Relaxed structures from a DFT study of an O vacancy in a stack of monoclinic HfO2(010) between TiN(001) electrodes

They can include metastable forms and reference structures, such as a clean host or a free molecule. Learned potentials proposed many of the starting structures, and made any amorphous part.

A periodic cell (Hf56N60O112Ti60), relaxed in r2SCAN:
288
Lattice="10.59 0 0 3.6134 10.0883 0 0.1023 0.1834 29.9502" pbc="T T T"
Ti 3.243 1.414 0.034
N 10.013 4.504 0.008
Ti 7.977 4.92 0.033
N 5.909 5.33 0.03
Ti 3.84 5.833 0.002
N 12.367 6.185 0.031
Ti 10.343 6.604 -0.002
Ti 6.234 7.431 0.032
Ti 8.597 9.125 0.005
N 6.526 9.505 0.021
N 9.362 0.273 0.071
Ti 7.32 0.694 0.062
N 5.256 1.117 0.071
Ti 9.651 2.39 0.08
Ti 5.656 3.205 0.062
Ti 12.02 4.143 0.071
N 10.657 8.694 0.073
Ti 4.423 9.86 0.077
Ti 12.643 8.277 0.173
N 7.317 0.715 2.148
N 3.206 1.544 2.095
Ti 1.151 1.963 2.103
N 9.685 2.405 2.126
Ti 7.634 2.828 2.136
N 5.578 3.235 2.12
Ti 3.523 3.667 2.075
N 1.464 4.07 2.119
Ti 10.007 4.515 2.12
N 7.946 4.922 2.111
Ti 5.891 5.341 2.115
N 3.836 5.754 2.106
Ti 12.361 6.16 2.149
N 10.312 6.601 2.133
Ti 8.257 7.019 2.127
N 6.209 7.426 2.106
Ti 4.163 7.837 2.105
N 12.675 8.278 2.142
N 8.562 9.114 2.132
Ti 6.522 9.521 2.13
N 4.452 9.949 2.125
Ti 9.368 0.314 2.158
Ti 5.255 1.121 2.16
Ti 10.597 8.696 2.174
N 5.252 1.143 4.244
Ti 3.194 1.567 4.221
N 1.143 1.982 4.207
Ti 9.676 2.409 4.23
N 7.619 2.829 4.24
Ti 5.561 3.256 4.221
N 3.51 3.661 4.222
Ti 12.045 4.091 4.225
N 5.878 5.341 4.24
Ti 3.827 5.755 4.249
Ti 6.19 7.434 4.246
N 4.136 7.859 4.222
N 6.5 9.543 4.24
Ti 4.44 9.961 4.224
N 9.361 0.305 4.251
Ti 7.312 0.726 4.269
N 9.988 4.512 4.251
Ti 7.935 4.931 4.253
N 12.358 6.186 4.262
Ti 10.298 6.608 4.287
N 8.247 7.025 4.251
Ti 12.664 8.289 4.26
N 10.609 8.712 4.276
Ti 8.56 9.114 4.266
Ti 5.242 1.165 6.329
N 3.185 1.57 6.329
Ti 1.142 2.008 6.296
N 9.665 2.42 6.325
Ti 7.594 2.846 6.34
N 12.038 4.098 6.346
N 6.179 7.442 6.341
Ti 4.127 7.859 6.33
N 4.435 9.977 6.32
Ti 9.363 0.317 6.36
N 7.302 0.742 6.377
N 5.546 3.253 6.38
Ti 3.495 3.662 6.35
Ti 9.983 4.525 6.402
N 7.915 4.935 6.364
Ti 5.857 5.338 6.368
N 3.811 5.765 6.362
Ti 12.351 6.198 6.391
N 10.291 6.622 6.379
Ti 8.234 7.027 6.38
N 12.664 8.3 6.351
Ti 10.598 8.72 6.403
N 8.545 9.139 6.362
Ti 6.49 9.552 6.363
Ti 7.273 0.863 8.435
Ti 3.161 1.604 8.388
N 1.13 2.013 8.364
Ti 9.693 2.413 8.369
Ti 1.471 4.059 8.402
Ti 7.843 4.893 8.413
Ti 3.837 5.77 8.426
Ti 10.265 6.628 8.418
Ti 6.131 7.434 8.401
N 4.12 7.877 8.405
Ti 12.737 8.332 8.395
Ti 8.517 9.195 8.382
Ti 4.433 9.999 8.365
N 9.37 0.344 8.536
N 5.231 1.151 8.451
N 7.585 2.855 8.454
Ti 5.506 3.197 8.524
N 3.462 3.665 8.493
N 6.479 9.557 8.531
N 9.961 4.534 8.567
N 5.844 5.331 8.61
N 12.352 6.239 8.604
N 8.239 7.045 8.57
N 10.581 8.752 8.57
O 9.79 2.438 10.448
O 6.195 7.495 10.442
O 7.503 0.698 10.543
O 3.027 1.475 10.467
O 4.402 9.954 10.487
O 5.185 3.274 10.595
O 12.028 4.307 10.604
O 7.886 5.071 10.602
O 3.815 5.688 10.628
O 12.569 8.407 10.553
Hf 9.929 4.36 10.745
O 10.286 6.648 10.687
Hf 10.542 8.949 10.732
O 8.485 9.008 10.707
Hf 6.315 9.616 10.728
Hf 9.541 0.516 10.871
Hf 12.562 6.38 10.885
Hf 8.037 7.029 11.099
Hf 5.742 5.078 11.21
Hf 3.215 3.201 11.34
O 6.302 6.475 12.648
O 9.621 1.204 12.806
O 6.892 3.939 12.809
O 9.712 4.143 12.777
O 4.289 4.382 12.775
O 11.102 8.994 12.761
O 6.497 9.252 12.764
O 4.118 1.736 12.909
O 12.344 6.184 12.908
O 1.889 3.262 12.97
O 8.788 6.781 12.951
O 3.598 8.609 13.014
Hf 5.484 2.949 13.846
Hf 5.204 7.769 13.766
Hf 10.768 2.719 13.863
Hf 10.254 7.657 14.012
Hf 8.221 4.947 14.085
Hf 3.903 0.195 14.232
Hf 2.775 4.986 14.188
Hf 13.006 9.769 14.196
O 5.697 1.107 14.794
O 4.561 6.124 14.813
O 0.364 0.955 14.886
O 9.99 5.974 15.023
O 8.831 8.732 15.12
O 9.43 3.566 15.278
O 4.191 3.663 15.348
O 6.832 3.728 15.337
O 11.495 8.635 15.349
O 6.155 8.792 15.291
O 1.476 3.692 15.368
O 7.305 6.197 15.534
O 3.515 8.681 15.595
O 8.315 1.028 15.664
O 2.966 1.142 15.698
O 12.687 6.091 15.791
Hf 5.594 5.137 16.329
Hf 10.228 10.131 16.31
Hf 10.947 5.056 16.495
Hf 4.855 10.084 16.461
Hf 8.223 2.763 16.793
Hf 7.448 7.837 16.771
Hf 2.929 2.848 16.859
Hf 12.764 7.824 16.918
O 6.493 1.739 17.442
O 5.688 6.846 17.45
O 1.207 1.764 17.507
O 10.989 6.797 17.562
O 8.865 9.222 17.747
O 4.368 4.228 17.854
O 7.004 4.206 17.933
O 9.644 4.168 17.862
O 6.245 9.24 17.926
O 1.726 4.197 18.01
O 11.503 9.248 17.961
O 3.581 9.27 18.001
O 3.863 1.786 18.317
O 9.121 1.759 18.342
O 8.321 6.783 18.271
O 3.059 6.788 18.384
Hf 5.614 2.842 18.958
Hf 10.87 2.814 19.012
Hf 4.79 7.854 19.017
Hf 10.039 7.88 18.976
Hf 8.284 5.048 19.416
Hf 7.474 10.139 19.405
Hf 12.749 10.122 19.445
Hf 3.023 5.062 19.473
O 5.614 1.093 20.061
O 10.864 1.102 20.097
O 4.77 6.113 20.09
O 10.019 6.138 20.09
O 6.027 8.766 20.442
O 1.576 3.691 20.483
O 6.882 3.677 20.46
O 9.512 3.68 20.537
O 11.31 8.743 20.48
O 8.672 8.752 20.514
O 4.248 3.681 20.558
O 3.389 8.733 20.578
O 2.952 1.089 20.901
O 7.363 6.14 20.869
O 12.703 6.142 20.944
O 8.231 1.088 20.974
Hf 5.671 5.076 21.594
Hf 10.938 5.099 21.562
Hf 4.79 10.182 21.585
Hf 10.096 10.166 21.597
Hf 2.938 2.797 22.033
Hf 7.366 7.863 21.969
Hf 12.678 7.896 22.018
Hf 8.269 2.808 22.091
O 1.203 1.811 22.686
O 5.629 6.833 22.687
O 10.973 6.791 22.737
O 6.493 1.755 22.807
O 9.641 4.307 23.01
O 1.784 4.208 23.098
O 4.354 4.239 23.095
O 6.983 4.197 23.097
O 6.175 9.281 23.057
O 8.776 9.302 23.068
O 11.452 9.264 23.113
O 3.492 9.365 23.055
O 8.298 6.822 23.414
O 9.304 1.796 23.543
O 3.773 1.79 23.602
O 2.996 6.925 23.575
Hf 4.749 8.06 24.146
Hf 10.905 3.016 24.2
Hf 9.981 7.872 24.155
Hf 5.493 2.864 24.261
Hf 3.016 5.173 24.534
Hf 8.185 5.127 24.587
Hf 7.373 10.036 24.613
Hf 12.643 10.082 24.65
O 5.224 1.22 25.524
O 11.869 4.792 25.454
O 4.748 6.526 25.516
O 9.376 3.766 25.616
O 6.794 3.904 25.604
O 9.627 6.331 25.578
O 8.586 8.691 25.58
O 11.171 8.859 25.566
O 5.877 9.054 25.602
O 0.899 1.828 25.651
O 4.135 3.931 25.717
O 3.315 8.833 25.68
O 8.001 1.324 25.777
Hf 10.02 10.128 26.626
Hf 6.017 5.437 26.903
Hf 10.51 4.876 27.029
Hf 7.894 2.865 27.214
Hf 8.472 7.274 27.226
Hf 4.551 8.14 27.216
Hf 1.132 1.841 27.639
O 8.103 5.073 27.728
O 6.415 7.366 27.749
O 3.152 1.842 27.819
Hf 3.689 3.769 27.775
O 4.093 5.95 27.844
O 9.849 2.823 27.892
O 5.805 3.539 27.897
O 1.611 4.061 27.89
O 10.352 6.664 27.933
O 4.463 10 27.936
O 8.872 9.17 27.977
O 7.29 1.103 28.062
N 4.233 8.024 29.769
N 1.238 2.097 29.9
N 7.758 3.009 29.91
N 3.641 3.827 29.895
N 8.371 7.188 29.884

A periodic cell (Hf56N60O111Ti60, net moment 0.9 μB), relaxed in HSE06:
287
Lattice="10.59 0 0 3.6134 10.0883 0 0.1023 0.1834 29.9502" pbc="T T T"
N 10.047 4.47 0.02
Ti 3.895 5.821 0.028
Ti 10.373 6.562 0.015
Ti 8.644 9.078 0.041
N 6.564 9.47 0.048
N 9.398 0.227 0.097
Ti 7.358 0.646 0.072
N 5.286 1.072 0.094
Ti 3.287 1.349 0.054
Ti 9.664 2.347 0.115
Ti 5.708 3.172 0.099
Ti 12.046 4.121 0.108
Ti 8.021 4.889 0.067
N 5.942 5.294 0.062
N 12.401 6.144 0.056
Ti 6.261 7.388 0.071
N 10.697 8.647 0.102
Ti 4.459 9.801 0.102
Ti 12.678 8.236 0.213
N 7.359 0.664 2.15
N 3.251 1.491 2.092
Ti 1.203 1.915 2.118
N 9.73 2.356 2.135
Ti 7.676 2.778 2.142
N 5.62 3.185 2.12
Ti 3.56 3.625 2.085
N 1.508 4.016 2.13
Ti 10.057 4.468 2.124
N 7.99 4.871 2.124
Ti 5.938 5.291 2.138
N 3.881 5.702 2.113
N 10.356 6.549 2.14
Ti 8.3 6.971 2.15
N 6.257 7.373 2.128
Ti 4.214 7.784 2.097
N 8.603 9.063 2.14
N 4.493 9.9 2.132
Ti 9.406 0.269 2.179
Ti 5.294 1.064 2.182
Ti 12.4 6.099 2.167
N 12.717 8.228 2.16
Ti 10.628 8.637 2.193
Ti 6.575 9.463 2.157
N 9.411 0.24 4.237
N 5.304 1.08 4.242
Ti 3.239 1.509 4.224
N 1.192 1.916 4.202
Ti 9.725 2.343 4.212
N 7.673 2.765 4.243
Ti 5.625 3.207 4.183
N 3.565 3.595 4.213
Ti 1.498 4.033 4.202
N 5.932 5.276 4.233
N 4.186 7.795 4.227
N 6.549 9.481 4.236
Ti 4.473 9.883 4.225
Ti 7.382 0.673 4.287
N 10.041 4.444 4.25
Ti 7.993 4.858 4.262
Ti 3.88 5.698 4.261
N 12.41 6.122 4.252
Ti 10.35 6.535 4.304
N 8.299 6.962 4.252
Ti 6.232 7.36 4.257
Ti 12.721 8.226 4.256
N 10.661 8.652 4.269
Ti 8.618 9.04 4.253
Ti 9.424 0.243 6.313
Ti 5.294 1.109 6.293
N 3.243 1.495 6.315
Ti 1.213 1.939 6.264
N 9.722 2.338 6.322
Ti 7.643 2.774 6.333
Ti 3.561 3.582 6.318
N 1.511 4.013 6.326
Ti 5.922 5.258 6.341
N 3.871 5.689 6.337
N 6.24 7.362 6.336
Ti 4.194 7.778 6.328
N 12.721 8.223 6.336
N 8.605 9.071 6.345
Ti 6.568 9.467 6.335
N 4.499 9.896 6.312
N 7.36 0.665 6.365
N 5.606 3.182 6.371
Ti 10.043 4.436 6.391
N 7.975 4.857 6.356
Ti 12.401 6.106 6.352
N 10.352 6.539 6.354
Ti 8.304 6.95 6.366
Ti 10.63 8.641 6.38
N 1.199 1.922 8.335
Ti 4.466 9.922 8.347
Ti 7.363 0.784 8.396
N 5.305 1.079 8.417
Ti 3.232 1.522 8.364
Ti 9.78 2.241 8.367
N 7.647 2.77 8.438
N 3.52 3.57 8.442
Ti 1.525 3.946 8.372
Ti 7.896 4.77 8.397
Ti 3.897 5.663 8.377
Ti 10.36 6.537 8.361
Ti 6.196 7.339 8.37
N 4.186 7.787 8.395
Ti 12.799 8.293 8.36
Ti 8.598 9.154 8.363
N 9.424 0.235 8.463
N 10.027 4.413 8.542
N 5.913 5.26 8.546
N 12.41 6.149 8.523
N 8.337 6.957 8.517
N 10.641 8.658 8.54
N 6.54 9.455 8.496
Ti 5.549 3.145 8.614
O 3.163 1.345 10.407
O 9.882 2.242 10.433
O 4.471 9.882 10.421
O 12.084 4.201 10.545
O 3.824 5.58 10.47
O 6.425 7.314 10.483
O 8.524 9.014 10.51
O 7.672 0.629 10.571
O 5.248 3.341 10.573
O 7.981 4.992 10.566
O 10.416 6.449 10.58
O 12.59 8.319 10.555
Hf 9.967 4.157 10.724
Hf 10.608 8.944 10.746
Hf 6.385 9.495 10.703
Hf 12.598 6.27 10.822
Hf 8.386 6.97 10.918
Hf 9.66 0.326 11.179
Hf 5.728 5.245 11.228
Hf 3.234 3.073 11.334
O 5.238 6.669 12.555
O 1.75 2.775 12.727
O 9.707 4.191 12.769
O 4.163 4.273 12.798
O 12.566 6.12 12.815
O 6.34 9.326 12.784
O 9.443 1.427 12.914
O 4.22 1.717 12.852
O 6.769 4.262 12.861
O 3.396 9.111 12.867
O 8.373 6.738 12.951
Hf 10.78 2.77 13.843
Hf 5.46 3.023 13.846
Hf 4.862 8.062 13.764
Hf 9.95 7.828 13.893
Hf 8.247 4.998 14.117
Hf 3.795 0.277 14.217
Hf 2.923 5.176 14.264
Hf 12.807 10.024 14.308
O 10.037 6.096 14.82
O 5.589 1.199 14.87
O 10.835 1.087 14.998
O 4.518 6.269 14.987
O 8.651 8.838 15.094
O 1.539 3.829 15.241
O 11.303 8.772 15.236
O 6.847 3.764 15.337
O 6.045 8.881 15.329
O 4.23 3.741 15.372
O 9.469 3.716 15.37
O 3.396 8.751 15.484
O 7.332 6.231 15.614
O 2.877 1.245 15.675
O 8.21 1.154 15.712
O 12.599 6.223 15.774
Hf 6.503 0.147 16.343
Hf 10.902 5.142 16.396
Hf 5.612 5.206 16.364
Hf 4.793 10.171 16.473
Hf 8.191 2.887 16.835
Hf 7.359 7.917 16.782
Hf 2.901 2.925 16.857
Hf 12.662 7.907 16.884
O 6.471 1.825 17.503
O 1.2 1.853 17.527
O 5.659 6.911 17.496
O 10.881 6.888 17.488
O 8.793 9.294 17.748
O 1.681 4.292 17.949
O 4.334 4.298 17.874
O 9.62 4.272 17.88
O 3.508 9.332 17.947
O 6.972 4.283 17.957
O 6.169 9.322 17.956
O 11.438 9.319 17.95
O 9.105 1.84 18.34
O 3.834 1.854 18.311
O 8.264 6.88 18.308
O 2.982 6.883 18.361
Hf 5.567 2.91 18.99
Hf 10.835 2.901 19.003
Hf 4.723 7.93 19.023
Hf 9.983 7.938 18.972
Hf 3.811 0.12 19.418
Hf 8.26 5.134 19.429
Hf 12.704 10.2 19.438
Hf 2.98 5.144 19.45
O 5.55 1.166 20.097
O 10.818 1.172 20.096
O 4.709 6.19 20.099
O 9.991 6.21 20.095
O 1.548 3.769 20.46
O 6.848 3.751 20.476
O 5.978 8.829 20.459
O 8.628 8.825 20.522
O 11.268 8.815 20.476
O 4.203 3.765 20.571
O 9.481 3.757 20.553
O 3.337 8.814 20.56
O 2.898 1.158 20.9
O 7.319 6.204 20.885
O 12.658 6.207 20.938
O 8.185 1.154 20.968
Hf 6.451 0.133 21.605
Hf 1.138 0.16 21.583
Hf 5.637 5.139 21.602
Hf 10.912 5.154 21.571
Hf 2.914 2.855 22.046
Hf 7.331 7.917 21.985
Hf 12.643 7.945 22.018
Hf 8.246 2.861 22.108
O 1.184 1.868 22.695
O 10.95 6.842 22.741
O 5.606 6.886 22.703
O 6.487 1.801 22.827
O 9.63 4.339 23.029
O 3.462 9.399 23.049
O 6.961 4.246 23.113
O 1.765 4.26 23.109
O 4.339 4.279 23.115
O 6.141 9.337 23.071
O 8.747 9.339 23.082
O 11.421 9.305 23.117
O 8.273 6.863 23.431
O 3.765 1.832 23.604
O 9.29 1.835 23.561
O 2.975 6.964 23.576
Hf 10.898 3.05 24.222
Hf 9.952 7.906 24.169
Hf 4.718 8.11 24.154
Hf 5.481 2.899 24.279
Hf 3.02 5.219 24.554
Hf 8.181 5.16 24.608
Hf 7.364 10.072 24.622
Hf 12.618 10.113 24.656
O 5.21 1.244 25.535
O 11.886 4.825 25.484
O 4.717 6.578 25.545
O 9.387 3.793 25.64
O 6.812 3.906 25.621
O 9.624 6.358 25.595
O 8.574 8.727 25.603
O 11.153 8.89 25.57
O 5.876 9.066 25.613
O 0.933 1.889 25.68
O 4.16 3.982 25.743
O 3.314 8.886 25.683
O 7.988 1.339 25.803
Hf 10.006 10.145 26.645
Hf 6.026 5.427 26.918
Hf 10.534 4.865 27.054
Hf 7.909 2.866 27.247
Hf 8.485 7.264 27.245
Hf 4.585 8.147 27.21
Hf 1.152 1.834 27.676
Hf 3.711 3.755 27.813
O 8.113 5.063 27.756
O 6.43 7.355 27.77
O 3.177 1.827 27.859
O 9.869 2.807 27.915
O 5.827 3.527 27.919
O 1.633 4.037 27.915
O 4.127 5.925 27.879
O 10.364 6.643 27.961
O 8.909 9.143 28.008
O 4.496 9.985 27.965
O 7.312 1.085 28.089
N 4.265 7.99 29.796
N 1.273 2.058 29.926
N 7.793 2.971 29.924
N 3.675 3.791 29.92
N 8.408 7.147 29.917

A periodic cell (Hf56N60O111Ti60), relaxed in HSE06:
287
Lattice="10.59 0 0 3.6134 10.0883 0 0.1023 0.1834 29.9502" pbc="T T T"
N 10.047 4.465 0.018
Ti 3.893 5.814 0.029
Ti 10.373 6.557 0.017
Ti 8.645 9.071 0.046
N 6.562 9.464 0.048
N 9.399 0.222 0.099
Ti 7.356 0.64 0.074
N 5.287 1.066 0.095
Ti 3.286 1.343 0.059
Ti 9.664 2.339 0.116
Ti 5.708 3.165 0.101
Ti 12.047 4.117 0.109
Ti 8.02 4.885 0.068
N 5.941 5.287 0.062
N 12.401 6.138 0.053
Ti 6.261 7.383 0.071
N 10.696 8.642 0.1
Ti 4.458 9.795 0.101
Ti 12.676 8.228 0.212
N 3.251 1.484 2.095
Ti 1.201 1.909 2.117
N 9.731 2.349 2.136
Ti 7.677 2.773 2.136
N 5.62 3.178 2.122
Ti 3.56 3.617 2.084
N 1.507 4.008 2.13
Ti 10.057 4.461 2.123
N 7.989 4.865 2.124
Ti 5.938 5.285 2.14
N 3.881 5.694 2.114
N 10.355 6.543 2.142
Ti 8.298 6.964 2.143
N 6.256 7.365 2.129
Ti 4.214 7.777 2.093
N 8.603 9.056 2.145
N 4.493 9.894 2.132
Ti 9.404 0.263 2.179
N 7.36 0.657 2.151
Ti 5.294 1.057 2.182
Ti 12.4 6.089 2.163
N 12.717 8.222 2.158
Ti 10.626 8.631 2.189
Ti 6.579 9.457 2.155
N 9.413 0.232 4.236
N 5.304 1.073 4.243
Ti 3.238 1.503 4.221
N 1.193 1.908 4.202
Ti 9.726 2.334 4.213
N 7.673 2.757 4.241
Ti 5.624 3.2 4.187
N 3.564 3.587 4.213
Ti 1.5 4.025 4.199
N 5.93 5.269 4.232
N 4.186 7.788 4.223
N 6.55 9.474 4.239
Ti 4.472 9.877 4.226
Ti 7.384 0.665 4.288
N 10.041 4.436 4.25
Ti 7.991 4.852 4.263
Ti 3.881 5.687 4.261
N 12.411 6.113 4.25
Ti 10.349 6.529 4.304
N 8.298 6.953 4.255
Ti 6.231 7.35 4.256
Ti 12.72 8.218 4.256
N 10.661 8.645 4.271
Ti 8.62 9.03 4.255
Ti 9.424 0.235 6.314
Ti 5.294 1.094 6.297
N 3.243 1.486 6.315
Ti 1.214 1.931 6.263
N 9.725 2.329 6.318
Ti 7.645 2.765 6.337
Ti 3.559 3.574 6.319
N 1.511 4.003 6.324
N 7.976 4.847 6.348
Ti 5.922 5.25 6.338
N 3.869 5.681 6.333
N 10.352 6.53 6.344
N 6.238 7.353 6.331
Ti 4.193 7.767 6.324
N 12.72 8.216 6.331
N 8.606 9.064 6.34
Ti 6.574 9.459 6.347
N 4.501 9.889 6.31
N 7.361 0.653 6.36
N 5.605 3.173 6.372
Ti 10.045 4.433 6.394
Ti 12.394 6.099 6.358
Ti 8.307 6.943 6.385
Ti 10.625 8.626 6.394
N 1.202 1.915 8.337
Ti 4.476 9.915 8.344
Ti 7.373 0.785 8.378
N 5.305 1.07 8.431
Ti 3.231 1.516 8.367
Ti 9.785 2.235 8.359
N 7.651 2.754 8.445
Ti 1.53 3.936 8.37
Ti 7.886 4.726 8.382
Ti 3.888 5.647 8.373
Ti 10.399 6.509 8.354
Ti 6.154 7.338 8.357
N 4.184 7.78 8.397
Ti 12.817 8.288 8.352
Ti 8.592 9.173 8.358
N 9.427 0.229 8.474
N 3.517 3.563 8.452
N 5.91 5.25 8.537
N 12.413 6.141 8.531
N 8.332 6.942 8.529
N 10.645 8.651 8.531
N 6.545 9.444 8.511
Ti 5.541 3.132 8.597
N 10.028 4.406 8.551
O 3.162 1.339 10.422
O 9.901 2.228 10.445
O 4.486 9.867 10.43
O 3.813 5.571 10.479
O 6.37 7.297 10.478
O 7.689 0.606 10.617
O 5.238 3.334 10.588
O 12.077 4.205 10.556
O 7.959 4.919 10.562
O 10.415 6.495 10.612
O 12.607 8.326 10.567
O 8.539 8.977 10.615
Hf 9.978 4.137 10.72
Hf 8.328 6.894 10.685
Hf 10.611 8.934 10.672
Hf 6.403 9.492 10.715
Hf 12.591 6.277 10.829
Hf 9.687 0.317 11.161
Hf 5.696 5.235 11.244
Hf 3.235 3.076 11.33
O 5.237 6.678 12.576
O 1.744 2.774 12.733
O 9.707 4.192 12.772
O 4.166 4.278 12.803
O 12.577 6.11 12.819
O 6.304 9.35 12.803
O 9.432 1.416 12.92
O 4.214 1.727 12.865
O 6.768 4.287 12.871
O 8.491 6.795 12.855
O 3.342 9.103 12.876
Hf 10.779 2.781 13.845
Hf 4.845 8.073 13.771
Hf 5.464 3.031 13.852
Hf 9.909 7.818 13.939
Hf 8.256 5.029 14.09
Hf 3.781 0.293 14.223
Hf 2.924 5.181 14.272
Hf 12.822 10.055 14.338
O 10.04 6.107 14.844
O 5.586 1.207 14.876
O 10.823 1.103 15.019
O 4.51 6.282 15.001
O 8.634 8.854 15.122
O 1.536 3.834 15.246
O 11.291 8.8 15.214
O 6.851 3.784 15.336
O 6.032 8.89 15.339
O 4.233 3.747 15.377
O 9.46 3.741 15.364
O 3.391 8.769 15.496
O 7.33 6.26 15.585
O 8.204 1.175 15.72
O 2.87 1.257 15.681
O 12.593 6.233 15.777
Hf 6.498 0.166 16.355
Hf 10.906 5.14 16.413
Hf 5.616 5.217 16.363
Hf 4.795 10.179 16.492
Hf 8.189 2.91 16.838
Hf 7.354 7.928 16.791
Hf 2.904 2.935 16.867
Hf 12.661 7.908 16.896
O 6.469 1.843 17.508
O 1.203 1.863 17.537
O 5.663 6.917 17.503
O 10.882 6.897 17.493
O 8.792 9.306 17.759
O 4.335 4.308 17.876
O 9.621 4.278 17.884
O 11.438 9.327 17.946
O 1.681 4.302 17.953
O 6.973 4.3 17.958
O 3.509 9.338 17.957
O 6.168 9.333 17.963
O 9.103 1.848 18.341
O 3.835 1.862 18.316
O 8.266 6.886 18.305
O 2.983 6.889 18.363
Hf 5.566 2.923 18.999
Hf 10.831 2.905 19.014
Hf 4.723 7.936 19.035
Hf 9.981 7.948 18.979
Hf 3.812 0.13 19.428
Hf 9.089 0.121 19.444
Hf 8.258 5.145 19.438
Hf 2.98 5.15 19.46
O 5.55 1.176 20.102
O 10.814 1.178 20.102
O 4.706 6.197 20.105
O 9.989 6.218 20.099
O 1.548 3.777 20.462
O 6.847 3.761 20.478
O 5.979 8.836 20.464
O 8.627 8.832 20.526
O 11.268 8.824 20.475
O 4.202 3.772 20.575
O 9.479 3.765 20.555
O 3.337 8.82 20.564
O 2.896 1.167 20.904
O 7.317 6.215 20.887
O 12.656 6.215 20.939
O 8.184 1.163 20.971
Hf 6.451 0.14 21.612
Hf 1.137 0.166 21.592
Hf 5.637 5.147 21.612
Hf 10.912 5.16 21.578
Hf 7.33 7.925 21.995
Hf 12.644 7.952 22.026
Hf 2.914 2.861 22.055
Hf 8.246 2.866 22.117
O 1.183 1.876 22.697
O 10.949 6.85 22.742
O 5.606 6.893 22.709
O 6.487 1.807 22.83
O 9.63 4.344 23.03
O 1.764 4.268 23.11
O 4.338 4.284 23.119
O 6.96 4.253 23.114
O 6.139 9.344 23.075
O 8.746 9.343 23.085
O 11.421 9.312 23.119
O 3.462 9.404 23.054
O 8.273 6.865 23.432
O 3.763 1.836 23.608
O 9.289 1.84 23.563
O 2.974 6.968 23.578
Hf 10.897 3.057 24.23
Hf 9.95 7.909 24.174
Hf 4.716 8.116 24.167
Hf 5.479 2.903 24.287
Hf 3.02 5.225 24.563
Hf 8.18 5.164 24.616
Hf 7.36 10.076 24.631
Hf 12.619 10.117 24.664
O 5.209 1.246 25.538
O 11.884 4.823 25.486
O 4.71 6.577 25.549
O 9.387 3.796 25.641
O 6.812 3.906 25.623
O 9.623 6.361 25.596
O 8.572 8.728 25.604
O 11.153 8.892 25.571
O 5.876 9.069 25.617
O 0.926 1.884 25.678
O 4.159 3.98 25.742
O 3.313 8.886 25.688
O 7.987 1.341 25.805
Hf 10.004 10.145 26.648
Hf 6.025 5.424 26.923
Hf 10.532 4.861 27.062
Hf 4.575 8.136 27.229
Hf 7.908 2.864 27.255
Hf 8.484 7.265 27.251
Hf 1.152 1.83 27.678
Hf 3.711 3.747 27.817
O 8.112 5.061 27.755
O 6.426 7.353 27.771
O 3.177 1.821 27.853
O 9.868 2.805 27.913
O 5.827 3.522 27.918
O 1.633 4.032 27.914
O 4.126 5.918 27.879
O 10.364 6.642 27.96
O 8.908 9.142 28.008
O 4.495 9.982 27.966
O 7.315 1.079 28.089
N 4.263 7.984 29.786
N 1.272 2.052 29.924
N 7.793 2.965 29.92
N 3.674 3.784 29.92
N 8.407 7.142 29.913
